Relaxed crystal structures

ClF3 (P1), relaxed in r2SCAN+rVV10:
{"group": "P1", "cell": {"a": 4.126, "b": 4.557, "c": 4.102, "alpha": 67.25, "beta": 96.35, "gamma": 118.53}, "sites": [["Cl", "1a", 0, 0, 0], ["F", "1a", 0.1388, 0.4258, -0.1113], ["F", "1a", 0.3338, 0.1277, 0.681], ["F", "1a", 0.6837, 0.918, 0.3047]]}

ClF2 (P1), relaxed in r2SCAN+rVV10:
{"group": "P1", "cell": {"a": 7.134, "b": 5.525, "c": 4.034, "alpha": 51.12, "beta": 59.77, "gamma": 73.32}, "sites": [["Cl", "1a", 0, 0, 0], ["Cl", "1a", 0.4888, 0.7088, -0.4232], ["F", "1a", 0.2434, 0.5826, 0.057], ["F", "1a", 0.1723, 0.1299, 1.0306], ["F", "1a", 0.847, 0.2884, 0.9539], ["F", "1a", 0.8061, 0.8731, -0.0442]]}

(ClO2F)(ClF) (P1), relaxed in r2SCAN+rVV10:
{"group": "P1", "cell": {"a": 5.301, "b": 4.448, "c": 4.399, "alpha": 83.15, "beta": 82.54, "gamma": 90.38}, "sites": [["Cl", "1a", 0, 0, 0], ["Cl", "1a", 0.471, 0.5118, 0.6495], ["F", "1a", 0.0692, 0.6077, 0.9038], ["F", "1a", 0.7554, 0.4261, 0.4799], ["O", "1a", 0.1228, -0.0003, 0.2692], ["O", "1a", 0.7297, 0.984, 0.0493]]}
